Relaxed structures from a DFT study of the Si vacancy at the C core of the basal 90° Shockley partial in SiC (P63mc)

They can include metastable forms and reference structures, such as a clean host or a free molecule. Learned potentials proposed many of the starting structures, and made any amorphous part.

The defect in the dipole's cell (C448Si447, charge +1, net moment 1 μB), relaxed in r2SCAN:
895
Lattice="19.5304 -20.1947 -1.4829 17.7455 20.1947 1.5496 0 0 12.3107" pbc="T T T"
C 7.014 -2.941 -0.104
Si 5.287 -2.296 -0.08
C 19.105 -17.971 -0.027
Si 20.9 -17.345 -0.024
C 20.985 -15.452 -0.002
C 15.69 -15.426 -0.011
Si 17.463 -14.803 -0.003
Si 22.775 -14.823 0.006
C 17.5 -12.909 0.017
C 22.816 -12.918 0.029
Si 15.737 -12.279 0.016
Si 21.041 -12.285 0.026
C 10.429 -10.417 0.022
C 15.737 -10.398 0.033
C 21.052 -10.39 0.043
Si 13.964 -9.784 0.032
Si 19.272 -9.76 0.042
C 8.648 -7.952 0.003
C 13.943 -7.904 0.049
Si 10.422 -7.365 0.036
C 31.813 -5.315 0.029
Si 6.937 -4.846 -0.041
Si 28.179 -4.572 0.038
C 33.736 -2.811 -0.004
C 28.168 -2.6 0.003
Si 31.967 -2.149 -0.02
Si 26.388 -12.305 0.051
C 26.399 -10.391 0.055
Si 24.618 -9.743 0.052
C 19.25 -7.864 0.059
C 24.615 -7.827 0.066
C 29.973 -7.821 0.053
Si 15.698 -7.263 0.057
Si 21.022 -7.23 0.066
Si 26.399 -7.173 0.068
C 10.413 -5.513 0.059
C 15.645 -5.377 0.08
C 20.967 -5.338 0.086
C 26.383 -5.253 0.081
Si 12.138 -4.826 0.077
Si 17.393 -4.729 0.086
Si 22.737 -4.691 0.094
C 12.075 -2.932 0.119
C 17.274 -2.835 0.109
C 22.618 -2.798 0.124
Si 10.309 -2.411 0.137
Si 15.48 -2.222 0.116
Si 20.791 -2.187 0.116
Si 26.224 -2.074 0.132
C 15.233 -0.336 0.135
C 20.571 -0.303 0.134
Si 18.766 0.323 0.122
Si 13.404 0.278 0.177
Si 24.045 0.37 0.194
C 25.839 -0.219 0.3
C 9.757 -0.556 0.392
C 8.326 -0.54 1.114
C 29.621 -0.194 1.304
Si 7.872 -2.379 1.44
C 2.893 -0.322 1.448
Si 4.71 0.299 1.421
Si 31.411 0.386 1.427
Si 18.245 -17.334 1.514
C 23.655 -15.464 1.545
C 18.329 -15.442 1.533
Si 14.833 -14.778 1.531
Si 20.11 -14.812 1.54
Si 7.766 -7.351 1.534
C 7.778 -5.487 1.514
C 4.421 -2.907 1.47
C 30.999 -2.757 1.532
Si 2.702 -2.221 1.466
Si 34.668 -2.185 1.529
Si 29.208 -2.049 1.502
C 34.88 -0.292 1.494
Si 36.681 0.332 1.509
C 4.935 2.189 1.453
C 31.587 2.274 1.5
Si 6.764 2.812 1.478
Si 33.361 2.881 1.516
Si 28.166 3.02 1.526
C 6.813 4.714 1.517
C 28.178 4.868 1.541
Si 29.948 5.449 1.54
Si 10.43 10.444 1.545
C 15.799 12.31 1.531
C 21.101 12.283 1.535
Si 17.583 12.93 1.529
Si 22.873 12.885 1.536
Si 12.242 12.978 1.53
C 17.644 14.823 1.509
C 22.911 14.768 1.513
Si 19.433 15.447 1.505
Si 14.099 15.486 1.506
C 19.555 17.345 1.477
Si 17.81 17.994 1.476
C 14.857 -12.895 1.551
C 20.152 -12.913 1.56
C 25.486 -12.93 1.587
Si 13.092 -12.275 1.551
Si 18.383 -12.284 1.559
Si 23.709 -12.287 1.574
C 13.088 -10.408 1.566
C 18.389 -10.395 1.576
C 23.724 -10.384 1.587
Si 11.314 -9.811 1.564
Si 16.614 -9.767 1.576
Si 21.941 -9.751 1.586
Si 27.291 -9.741 1.597
C 11.303 -7.947 1.574
C 16.589 -7.877 1.593
C 21.927 -7.849 1.602
C 27.296 -7.814 1.603
Si 13.055 -7.303 1.588
Si 18.353 -7.244 1.6
Si 23.706 -7.207 1.608
Si 29.08 -7.166 1.591
C 13.018 -5.426 1.611
C 18.295 -5.355 1.621
C 23.664 -5.308 1.627
C 29.092 -5.233 1.578
Si 9.54 -4.916 1.595
Si 14.753 -4.756 1.622
Si 20.054 -4.713 1.628
Si 30.924 -4.658 1.565
Si 25.445 -4.643 1.631
C 14.645 -2.86 1.65
Si 18.124 -2.202 1.648
C 10.506 2.094 1.64
C 15.933 2.201 1.639
C 21.247 2.229 1.642
C 26.43 2.39 1.638
Si 12.304 2.776 1.64
Si 17.7 2.837 1.633
Si 22.986 2.876 1.643
C 12.239 4.676 1.6
C 17.613 4.725 1.608
C 22.92 4.76 1.609
Si 8.627 5.305 1.564
Si 14.023 5.335 1.601
Si 19.379 5.364 1.605
Si 24.663 5.43 1.595
C 8.638 7.23 1.557
C 13.993 7.241 1.577
C 19.339 7.257 1.582
C 24.643 7.3 1.577
C 29.954 7.319 1.559
Si 12.207 7.873 1.57
Si 17.559 7.879 1.577
Si 22.869 7.892 1.578
Si 28.18 7.918 1.562
C 12.207 9.783 1.552
C 17.55 9.769 1.557
C 22.857 9.766 1.562
Si 15.776 10.408 1.551
Si 21.089 10.395 1.556
Si 26.397 10.377 1.564
C 9.549 -3.076 1.651
C 19.931 -2.82 1.651
C 25.349 -2.744 1.668
Si 12.862 -2.267 1.667
Si 23.485 -2.156 1.667
C 12.531 -0.384 1.731
C 17.909 -0.317 1.659
C 23.216 -0.278 1.718
Si 16.095 0.309 1.667
Si 21.416 0.339 1.677
Si 10.655 0.197 1.853
Si 26.622 0.544 1.882
Si 7.445 0.249 2.694
Si 28.832 0.548 2.808
C 5.601 -0.36 2.901
Si 6.928 -4.858 3.04
C 7 -2.983 2.983
Si 5.32 -2.259 2.982
C 32.238 -0.263 2.981
Si 2.051 0.323 2.986
Si 34.036 0.348 3.028
C 7.672 2.126 2.983
C 2.237 2.214 2.998
C 29.008 2.394 3.043
Si 4.048 2.835 2.995
Si 30.767 2.942 3.047
C 14.976 14.841 3.048
C 20.284 14.798 3.049
Si 16.777 15.464 3.044
C 16.895 17.362 3.021
C 19.103 -17.97 3.053
Si 20.898 -17.343 3.057
C 15.69 -15.425 3.067
C 20.983 -15.45 3.078
Si 17.463 -14.802 3.074
Si 22.773 -14.822 3.086
C 17.5 -12.909 3.094
C 22.814 -12.918 3.108
Si 15.737 -12.278 3.093
Si 21.04 -12.284 3.104
Si 26.388 -12.304 3.13
C 10.428 -10.417 3.099
C 15.737 -10.398 3.11
C 21.052 -10.39 3.12
C 26.4 -10.39 3.134
Si 13.964 -9.783 3.109
Si 19.272 -9.76 3.119
Si 24.618 -9.743 3.131
C 8.648 -7.95 3.079
C 13.942 -7.902 3.124
C 19.251 -7.864 3.136
C 24.615 -7.827 3.144
C 29.973 -7.821 3.131
Si 10.42 -7.359 3.11
Si 15.698 -7.262 3.134
Si 21.022 -7.23 3.143
Si 26.399 -7.173 3.146
C 10.411 -5.505 3.13
C 31.813 -5.315 3.107
Si 28.179 -4.572 3.115
C 33.736 -2.811 3.075
C 28.168 -2.6 3.08
Si 31.967 -2.149 3.058
C 34.206 2.239 3.053
Si 9.535 2.705 3.135
C 9.527 4.634 3.118
C 14.935 4.71 3.144
C 20.275 4.737 3.148
C 25.545 4.831 3.135
C 30.812 4.816 3.074
Si 11.322 5.304 3.13
Si 5.922 5.356 3.051
Si 16.711 5.354 3.142
Si 22.03 5.381 3.144
Si 27.3 5.465 3.091
C 11.311 7.225 3.109
C 16.671 7.251 3.119
C 21.995 7.267 3.121
C 27.295 7.326 3.099
Si 9.532 7.875 3.096
Si 14.886 7.875 3.113
Si 20.22 7.882 3.117
Si 25.52 7.91 3.112
C 9.537 9.794 3.085
C 14.882 9.773 3.093
C 20.207 9.766 3.098
C 25.511 9.772 3.104
Si 13.106 10.421 3.088
Si 18.437 10.401 3.092
Si 23.738 10.383 3.098
C 13.127 12.331 3.071
C 18.456 12.296 3.072
C 23.74 12.259 3.079
Si 14.92 12.945 3.067
Si 20.231 12.912 3.071
Si 22.061 15.404 3.052
C 15.645 -5.377 3.156
C 20.968 -5.338 3.163
C 26.383 -5.253 3.159
Si 12.14 -4.824 3.154
Si 17.393 -4.729 3.163
Si 22.737 -4.691 3.172
C 12.08 -2.936 3.197
C 17.274 -2.835 3.184
C 22.619 -2.798 3.201
Si 10.32 -2.406 3.22
Si 15.479 -2.221 3.19
Si 20.792 -2.187 3.193
Si 26.224 -2.074 3.21
C 15.236 -0.335 3.211
C 20.571 -0.303 3.21
Si 13.407 0.278 3.249
Si 18.766 0.323 3.197
C 13.241 2.17 3.185
C 18.603 2.215 3.176
C 23.865 2.26 3.189
Si 15.02 2.819 3.174
Si 20.356 2.851 3.175
Si 25.569 2.97 3.174
Si 24.045 0.37 3.271
C 25.839 -0.219 3.378
C 9.874 -0.569 3.51
C 8.297 -0.552 4.113
C 29.621 -0.194 4.382
C 4.434 -2.878 4.534
Si 7.883 -2.388 4.499
Si 2.708 -2.216 4.539
C 2.927 -0.319 4.508
Si 4.748 0.297 4.463
Si 31.411 0.386 4.506
C 4.935 2.188 4.525
Si 6.768 2.785 4.527
C 17.995 19.89 4.537
Si 18.244 -17.332 4.593
C 23.658 -15.469 4.621
C 18.329 -15.441 4.612
Si 14.833 -14.778 4.609
Si 20.109 -14.811 4.619
C 14.857 -12.895 4.629
C 20.152 -12.913 4.639
Si 13.092 -12.275 4.628
Si 18.383 -12.283 4.637
C 13.088 -10.408 4.643
Si 11.314 -9.81 4.64
C 11.303 -7.947 4.648
Si 7.766 -7.354 4.612
C 7.779 -5.496 4.592
Si 30.924 -4.657 4.643
C 30.999 -2.757 4.61
Si 34.668 -2.185 4.609
Si 29.208 -2.049 4.579
C 34.878 -0.292 4.575
Si 36.677 0.333 4.592
C 31.587 2.274 4.578
Si 33.36 2.881 4.594
Si 28.166 3.02 4.603
C 6.817 4.688 4.582
C 28.178 4.868 4.619
Si 8.625 5.298 4.639
Si 29.948 5.449 4.618
C 8.636 7.226 4.634
C 29.954 7.319 4.637
Si 12.206 7.87 4.646
Si 28.18 7.919 4.639
C 12.207 9.781 4.629
C 17.55 9.77 4.635
C 22.856 9.765 4.639
Si 10.43 10.444 4.623
Si 15.777 10.408 4.629
Si 21.088 10.393 4.634
Si 26.397 10.378 4.641
C 15.799 12.31 4.609
C 21.099 12.28 4.613
Si 17.583 12.93 4.607
Si 22.87 12.879 4.616
Si 12.242 12.978 4.608
C 17.642 14.822 4.587
C 22.907 14.754 4.594
Si 19.43 15.447 4.584
Si 14.099 15.486 4.584
C 19.548 17.345 4.559
Si 17.805 17.994 4.557
C 25.488 -12.94 4.661
Si 23.711 -12.29 4.652
C 18.389 -10.395 4.654
C 23.725 -10.386 4.665
Si 16.614 -9.767 4.653
Si 21.942 -9.753 4.664
Si 27.292 -9.741 4.675
C 16.589 -7.877 4.67
C 21.928 -7.849 4.68
C 27.296 -7.815 4.681
Si 13.056 -7.304 4.664
Si 18.353 -7.244 4.677
Si 23.706 -7.207 4.686
Si 29.08 -7.166 4.669
C 13.021 -5.428 4.687
C 18.295 -5.356 4.697
C 23.664 -5.309 4.705
C 29.092 -5.233 4.656
Si 9.54 -4.92 4.67
Si 14.755 -4.756 4.698
Si 20.054 -4.714 4.706
Si 25.445 -4.643 4.709
C 9.553 -3.083 4.728
C 14.652 -2.861 4.727
C 19.933 -2.821 4.728
C 25.349 -2.744 4.746
Si 12.871 -2.265 4.742
Si 18.127 -2.202 4.724
Si 23.485 -2.156 4.745
C 17.915 -0.317 4.735
Si 16.104 0.309 4.741
C 10.508 2.089 4.716
C 15.937 2.201 4.716
C 21.247 2.229 4.72
C 26.43 2.389 4.715
Si 12.306 2.776 4.713
Si 17.702 2.838 4.71
Si 22.986 2.876 4.721
C 12.237 4.675 4.677
C 17.614 4.726 4.685
C 22.92 4.76 4.687
Si 14.023 5.335 4.677
Si 19.38 5.365 4.682
Si 24.663 5.43 4.673
C 13.992 7.241 4.655
C 19.339 7.257 4.66
C 24.643 7.3 4.654
Si 17.559 7.879 4.655
Si 22.869 7.892 4.656
C 12.57 -0.379 4.821
C 23.215 -0.278 4.796
Si 21.415 0.338 4.755
Si 10.713 0.196 4.938
Si 26.622 0.544 4.96
Si 7.481 0.224 5.785
Si 28.832 0.548 5.885
C 5.624 -0.358 5.97
C 19.106 -17.97 6.13
Si 20.902 -17.344 6.134
C 15.689 -15.425 6.145
Si 6.933 -4.858 6.115
C 7.012 -2.982 6.058
Si 5.333 -2.256 6.056
Si 31.966 -2.149 6.136
C 32.237 -0.262 6.059
Si 2.074 0.321 6.054
Si 34.034 0.349 6.107
C 7.685 2.113 6.05
C 2.242 2.213 6.074
C 34.206 2.239 6.132
C 29.008 2.394 6.121
Si 4.052 2.831 6.069
Si 30.767 2.942 6.124
Si 5.927 5.343 6.121
C 13.127 12.33 6.149
C 18.457 12.298 6.15
Si 14.92 12.945 6.145
Si 20.233 12.915 6.148
C 14.976 14.841 6.126
C 20.288 14.805 6.127
Si 22.067 15.417 6.122
Si 16.777 15.464 6.123
C 16.895 17.362 6.101
C 20.985 -15.451 6.155
Si 17.462 -14.802 6.153
Si 22.776 -14.826 6.164
C 17.5 -12.909 6.172
C 22.816 -12.921 6.186
Si 15.737 -12.278 6.171
Si 21.041 -12.286 6.182
Si 26.389 -12.308 6.206
C 10.429 -10.417 6.176
C 15.737 -10.399 6.188
C 21.053 -10.391 6.198
C 26.4 -10.393 6.211
Si 13.965 -9.784 6.185
Si 19.273 -9.761 6.197
Si 24.619 -9.744 6.208
C 8.649 -7.952 6.157
C 13.943 -7.905 6.2
C 19.25 -7.864 6.214
C 24.616 -7.828 6.222
C 29.973 -7.822 6.209
Si 10.422 -7.363 6.186
Si 15.699 -7.263 6.211
Si 21.022 -7.23 6.221
Si 26.399 -7.174 6.223
C 10.414 -5.511 6.205
C 15.647 -5.378 6.232
C 20.967 -5.338 6.241
C 26.383 -5.254 6.237
C 31.812 -5.315 6.185
Si 12.144 -4.829 6.228
Si 17.395 -4.73 6.24
Si 22.737 -4.692 6.25
Si 28.179 -4.572 6.193
C 33.735 -2.811 6.153
C 28.168 -2.6 6.158
Si 9.546 2.704 6.207
C 9.529 4.631 6.194
C 14.937 4.711 6.221
C 20.275 4.737 6.226
C 25.545 4.831 6.213
C 30.812 4.816 6.151
Si 11.323 5.304 6.206
Si 16.712 5.355 6.219
Si 22.03 5.38 6.221
Si 27.3 5.465 6.168
C 11.311 7.224 6.187
C 16.672 7.252 6.197
C 21.995 7.266 6.198
C 27.295 7.326 6.177
Si 9.532 7.873 6.173
Si 14.886 7.875 6.191
Si 20.22 7.882 6.196
Si 25.52 7.91 6.189
C 9.537 9.793 6.163
C 14.882 9.773 6.171
C 20.207 9.766 6.176
C 25.512 9.772 6.181
Si 13.106 10.42 6.165
Si 18.438 10.402 6.17
Si 23.738 10.382 6.176
C 23.74 12.256 6.158
C 12.089 -2.94 6.271
C 17.28 -2.836 6.261
C 22.618 -2.798 6.279
Si 10.328 -2.423 6.292
Si 15.49 -2.221 6.264
Si 20.792 -2.187 6.271
Si 26.223 -2.074 6.288
C 15.26 -0.335 6.288
C 20.571 -0.304 6.289
Si 13.447 0.282 6.322
Si 18.766 0.322 6.276
Si 24.044 0.37 6.349
C 13.248 2.172 6.262
C 18.603 2.214 6.254
C 23.865 2.26 6.266
Si 15.024 2.822 6.251
Si 20.356 2.851 6.253
Si 25.569 2.969 6.252
C 25.839 -0.219 6.455
C 9.87 -0.587 6.598
C 8.339 -0.576 7.188
C 29.62 -0.194 7.46
Si 4.767 0.296 7.54
C 4.449 -2.872 7.614
Si 7.897 -2.401 7.574
Si 2.717 -2.216 7.617
C 2.945 -0.319 7.585
Si 31.41 0.386 7.583
C 4.944 2.184 7.602
Si 6.772 2.784 7.595
C 19.558 17.348 7.636
Si 17.811 17.995 7.635
C 18.01 19.891 7.611
Si 18.245 -17.333 7.67
C 23.661 -15.474 7.699
C 18.329 -15.442 7.689
Si 14.833 -14.778 7.686
Si 20.11 -14.812 7.696
C 14.857 -12.895 7.707
C 20.152 -12.913 7.716
C 25.49 -12.943 7.738
Si 13.092 -12.275 7.706
Si 18.383 -12.284 7.715
Si 23.712 -12.292 7.729
C 13.089 -10.408 7.721
C 18.389 -10.395 7.732
C 23.726 -10.388 7.743
Si 11.314 -9.812 7.718
Si 16.614 -9.767 7.731
Si 21.942 -9.753 7.741
C 11.304 -7.949 7.726
C 16.589 -7.877 7.748
Si 7.766 -7.356 7.69
Si 13.058 -7.309 7.74
Si 29.079 -7.166 7.746
C 7.78 -5.495 7.671
C 29.092 -5.233 7.734
Si 9.545 -4.934 7.744
Si 30.924 -4.658 7.721
C 30.998 -2.757 7.688
Si 34.669 -2.185 7.686
Si 29.207 -2.049 7.657
C 34.882 -0.291 7.65
Si 36.684 0.333 7.666
C 31.586 2.275 7.656
Si 33.36 2.882 7.672
Si 28.166 3.02 7.681
C 6.823 4.682 7.657
C 28.178 4.868 7.696
Si 8.629 5.296 7.716
Si 29.948 5.449 7.695
C 8.637 7.223 7.712
C 13.993 7.242 7.732
C 19.339 7.257 7.738
C 24.643 7.3 7.732
C 29.954 7.319 7.714
Si 12.206 7.869 7.724
Si 17.559 7.88 7.733
Si 22.869 7.892 7.734
Si 28.18 7.918 7.717
C 12.207 9.781 7.706
C 17.551 9.771 7.713
C 22.856 9.764 7.717
Si 10.43 10.444 7.7
Si 15.777 10.408 7.707
Si 21.089 10.394 7.711
Si 26.398 10.377 7.719
C 15.8 12.31 7.687
C 21.1 12.282 7.691
Si 17.584 12.931 7.685
Si 22.871 12.883 7.691
Si 12.242 12.978 7.685
C 17.645 14.824 7.665
C 22.909 14.762 7.668
Si 19.435 15.45 7.661
Si 14.098 15.486 7.662
Si 27.292 -9.742 7.752
C 21.928 -7.85 7.757
C 27.296 -7.815 7.759
Si 18.353 -7.244 7.756
Si 23.706 -7.207 7.763
C 13.027 -5.435 7.76
C 18.295 -5.356 7.776
C 23.664 -5.309 7.783
Si 14.76 -4.759 7.774
Si 20.054 -4.714 7.784
Si 25.444 -4.643 7.787
C 9.566 -3.101 7.803
C 14.663 -2.864 7.8
C 19.932 -2.821 7.807
C 25.349 -2.744 7.824
Si 12.889 -2.272 7.81
Si 18.126 -2.203 7.804
Si 23.485 -2.156 7.823
C 17.915 -0.317 7.818
Si 16.105 0.308 7.824
Si 21.415 0.338 7.833
C 10.519 2.089 7.789
C 15.936 2.201 7.796
C 21.247 2.229 7.798
C 26.429 2.39 7.793
Si 12.315 2.782 7.788
Si 17.702 2.837 7.789
Si 22.986 2.876 7.799
C 12.24 4.678 7.754
C 17.614 4.725 7.763
C 22.92 4.76 7.764
Si 14.025 5.337 7.754
Si 19.38 5.364 7.76
Si 24.663 5.43 7.751
C 12.602 -0.382 7.878
C 23.215 -0.278 7.874
Si 10.781 0.203 7.981
Si 26.622 0.544 8.038
Si 7.473 0.275 8.856
Si 28.831 0.548 8.963
C 7.032 -2.962 9.144
Si 5.343 -2.255 9.144
C 5.656 -0.356 9.062
C 32.238 -0.262 9.136
Si 2.079 0.321 9.129
C 7.695 2.122 9.138
C 19.106 -17.971 9.206
Si 20.903 -17.346 9.21
C 20.986 -15.452 9.231
C 15.69 -15.425 9.222
Si 17.463 -14.802 9.23
Si 22.776 -14.825 9.24
C 17.5 -12.909 9.25
Si 15.737 -12.278 9.249
C 8.649 -7.952 9.236
Si 6.944 -4.855 9.199
C 33.736 -2.811 9.23
C 28.168 -2.6 9.236
Si 31.967 -2.149 9.213
Si 34.036 0.349 9.183
C 2.248 2.212 9.152
C 34.206 2.239 9.208
C 29.008 2.395 9.199
Si 4.061 2.825 9.152
Si 30.767 2.943 9.202
C 30.812 4.816 9.229
Si 5.931 5.336 9.2
Si 27.3 5.465 9.246
C 9.538 9.793 9.24
C 14.882 9.773 9.249
Si 13.106 10.421 9.242
Si 18.438 10.403 9.248
C 13.127 12.331 9.226
C 18.459 12.299 9.227
C 23.74 12.256 9.234
Si 14.92 12.946 9.223
Si 20.235 12.916 9.225
C 14.976 14.842 9.204
C 20.293 14.807 9.204
Si 22.073 15.42 9.199
Si 16.778 15.465 9.2
C 16.896 17.363 9.177
C 22.816 -12.921 9.262
Si 21.042 -12.286 9.259
Si 26.389 -12.307 9.283
C 10.429 -10.417 9.255
C 15.737 -10.398 9.266
C 21.053 -10.391 9.276
C 26.4 -10.392 9.288
Si 13.964 -9.784 9.264
Si 19.273 -9.761 9.275
Si 24.619 -9.744 9.285
C 13.942 -7.904 9.28
C 19.25 -7.864 9.292
C 24.615 -7.828 9.299
C 29.973 -7.821 9.286
Si 10.423 -7.367 9.265
Si 15.698 -7.263 9.29
Si 21.022 -7.23 9.299
Si 26.399 -7.174 9.301
C 10.42 -5.514 9.285
C 15.645 -5.378 9.312
C 20.967 -5.338 9.319
C 26.383 -5.254 9.315
C 31.813 -5.315 9.262
Si 12.159 -4.848 9.305
Si 17.394 -4.73 9.319
Si 22.737 -4.692 9.327
Si 28.179 -4.572 9.271
C 12.128 -2.966 9.342
C 17.276 -2.836 9.342
Si 15.484 -2.224 9.347
Si 20.792 -2.187 9.349
C 13.243 2.17 9.341
C 18.603 2.214 9.333
C 23.865 2.26 9.344
Si 9.554 2.707 9.284
Si 15.023 2.82 9.33
Si 20.356 2.851 9.331
Si 25.569 2.97 9.33
C 9.532 4.63 9.272
C 14.936 4.71 9.299
C 20.275 4.737 9.304
C 25.545 4.831 9.291
Si 11.325 5.305 9.284
Si 16.712 5.354 9.297
Si 22.03 5.381 9.299
C 11.312 7.224 9.265
C 16.671 7.252 9.274
C 21.995 7.267 9.276
C 27.295 7.326 9.254
Si 9.532 7.873 9.251
Si 14.886 7.875 9.268
Si 20.22 7.882 9.273
Si 25.52 7.91 9.267
C 20.208 9.767 9.254
C 25.512 9.772 9.259
Si 23.738 10.382 9.253
C 22.618 -2.798 9.357
Si 10.382 -2.497 9.361
Si 26.223 -2.074 9.365
C 15.246 -0.337 9.374
C 20.571 -0.304 9.368
Si 13.425 0.28 9.406
Si 18.767 0.322 9.356
Si 24.044 0.37 9.427
C 9.972 -0.64 9.54
C 25.839 -0.219 9.533
C 8.584 -0.708 9.896
C 29.621 -0.194 10.537
Si 4.79 0.295 10.632
Si 18.245 -17.333 10.746
C 4.435 -2.896 10.677
Si 7.935 -2.385 10.67
Si 2.714 -2.22 10.691
Si 29.208 -2.049 10.735
C 2.94 -0.323 10.66
C 34.881 -0.292 10.726
Si 36.684 0.333 10.741
Si 31.411 0.386 10.661
C 4.954 2.177 10.688
C 31.587 2.275 10.733
Si 6.783 2.751 10.703
Si 33.36 2.881 10.749
C 6.825 4.679 10.737
C 17.645 14.824 10.742
C 22.917 14.764 10.744
Si 19.434 15.449 10.737
Si 14.099 15.486 10.739
C 19.556 17.347 10.709
Si 17.811 17.995 10.71
C 18.013 19.891 10.686
C 23.66 -15.47 10.775
C 18.329 -15.442 10.766
Si 14.833 -14.778 10.764
Si 20.11 -14.812 10.773
C 14.858 -12.895 10.784
C 20.152 -12.913 10.793
C 25.489 -12.938 10.814
Si 13.092 -12.275 10.784
Si 18.383 -12.284 10.792
Si 23.712 -12.29 10.806
C 13.089 -10.408 10.8
C 18.389 -10.395 10.809
C 23.725 -10.386 10.82
Si 11.314 -9.812 10.797
Si 16.614 -9.767 10.809
Si 21.942 -9.753 10.819
Si 27.291 -9.741 10.83
C 11.303 -7.948 10.807
C 16.589 -7.877 10.826
C 21.928 -7.849 10.835
C 27.296 -7.815 10.836
Si 7.767 -7.355 10.769
Si 13.057 -7.308 10.823
Si 18.353 -7.244 10.834
Si 23.706 -7.207 10.841
Si 29.079 -7.166 10.824
C 7.785 -5.493 10.751
C 13.023 -5.433 10.849
C 29.092 -5.233 10.811
Si 9.551 -4.937 10.829
Si 30.924 -4.658 10.798
C 30.999 -2.758 10.765
Si 34.669 -2.185 10.762
Si 28.166 3.02 10.759
C 12.236 4.672 10.832
C 17.613 4.725 10.841
C 22.92 4.76 10.842
C 28.178 4.868 10.774
Si 8.63 5.297 10.796
Si 14.023 5.333 10.831
Si 19.38 5.364 10.838
Si 24.663 5.43 10.828
Si 29.948 5.449 10.773
C 8.638 7.225 10.788
C 13.992 7.24 10.809
C 19.339 7.257 10.815
C 24.643 7.3 10.81
C 29.954 7.319 10.792
Si 12.208 7.873 10.801
Si 17.559 7.879 10.81
Si 22.869 7.892 10.811
Si 28.18 7.919 10.795
C 12.208 9.783 10.783
C 17.55 9.77 10.79
C 22.857 9.765 10.795
Si 10.43 10.444 10.778
Si 15.777 10.408 10.784
Si 21.089 10.395 10.789
Si 26.398 10.377 10.797
C 15.8 12.31 10.765
C 21.102 12.284 10.768
Si 17.584 12.931 10.762
Si 22.875 12.883 10.767
Si 12.242 12.978 10.763
C 18.294 -5.356 10.854
C 23.664 -5.308 10.86
Si 14.756 -4.759 10.856
Si 20.054 -4.714 10.862
Si 25.445 -4.643 10.864
C 9.584 -3.106 10.881
C 14.653 -2.863 10.886
C 19.931 -2.821 10.885
C 25.349 -2.744 10.901
Si 12.873 -2.276 10.902
Si 18.125 -2.202 10.883
Si 23.485 -2.156 10.9
C 17.912 -0.317 10.896
Si 16.1 0.309 10.904
Si 21.416 0.338 10.911
C 10.498 2.075 10.865
C 15.935 2.201 10.874
C 21.247 2.229 10.876
C 26.43 2.389 10.871
Si 12.307 2.771 10.867
Si 17.701 2.837 10.867
Si 22.986 2.876 10.876
C 12.538 -0.388 10.966
C 23.215 -0.278 10.952
Si 10.671 0.195 11.116
Si 26.622 0.544 11.115
Si 28.832 0.548 12.041
C 5.373 -0.457 12.197
C 32.238 -0.262 12.213
Si 2.072 0.318 12.208
C 2.245 2.21 12.227
Si 4.057 2.827 12.23
Si 34.036 0.349 12.26
C 34.207 2.239 12.286
C 7.725 2.354 12.263
C 29.008 2.395 12.276
Si 30.767 2.943 12.28
C 30.812 4.816 12.307
Si 5.929 5.343 12.277
Si 27.3 5.465 12.324
C 11.317 7.232 12.342
C 27.295 7.326 12.332
Si 9.534 7.874 12.328
Si 14.886 7.874 12.346
Si 25.52 7.91 12.345
C 9.538 9.794 12.317
C 14.882 9.773 12.326
C 20.208 9.767 12.331
C 25.511 9.773 12.337
Si 13.106 10.42 12.32
Si 18.438 10.402 12.326
Si 23.738 10.383 12.331
C 13.127 12.331 12.304
C 18.457 12.297 12.305
C 23.741 12.259 12.312
Si 14.92 12.946 12.3
Si 20.233 12.914 12.303
C 14.976 14.841 12.281
C 20.288 14.802 12.28
Si 22.067 15.41 12.271
Si 16.778 15.465 12.277
C 16.896 17.362 12.253
C 13.237 2.168 12.419
C 18.603 2.215 12.41
C 23.865 2.26 12.422
Si 9.564 2.729 12.38
Si 15.018 2.819 12.407
Si 20.356 2.851 12.409
Si 25.569 2.97 12.407
C 9.547 4.657 12.351
C 14.934 4.709 12.377
C 20.274 4.737 12.382
C 25.545 4.832 12.368
Si 11.332 5.316 12.364
Si 16.71 5.353 12.374
Si 22.03 5.381 12.377
C 16.671 7.251 12.352
C 21.995 7.267 12.354
Si 20.22 7.882 12.351
C 18.007 19.89 13.762
